Relaxed structures from a DFT study of gaseous PH(OH); name: hydrido(hydroxo)phosphorus

They can include metastable forms and fragments. An ion may have rearranged or come apart. Learned potentials proposed many of the starting structures.

The neutral form of PH(OH) (2 H, 1 O and 1 P atoms, doublet), relaxed in ωB97X-D3(BJ):
4
pbc="F F F"
P 0.361 0.792 0.207
H 1.347 0.041 0.901
O -0.472 -0.544 -0.291
H -1.237 -0.289 -0.817

The cation of PH(OH) (2 H, 1 O and 1 P atoms, charge +1, singlet), relaxed in ωB97X-D3(BJ):
4
pbc="F F F"
P 0.3 0.806 0.149
H 1.337 0.166 0.885
O -0.414 -0.513 -0.244
H -1.223 -0.459 -0.79

The anion of PH(OH) (2 H, 1 O and 1 P atoms, charge -1, singlet), relaxed in ωB97X-D3(BJ):
4
pbc="F F F"
P 0.504 0.847 -0.116
H 1.044 0.282 1.093
O -0.336 -0.585 -0.681
H -1.211 -0.544 -0.296
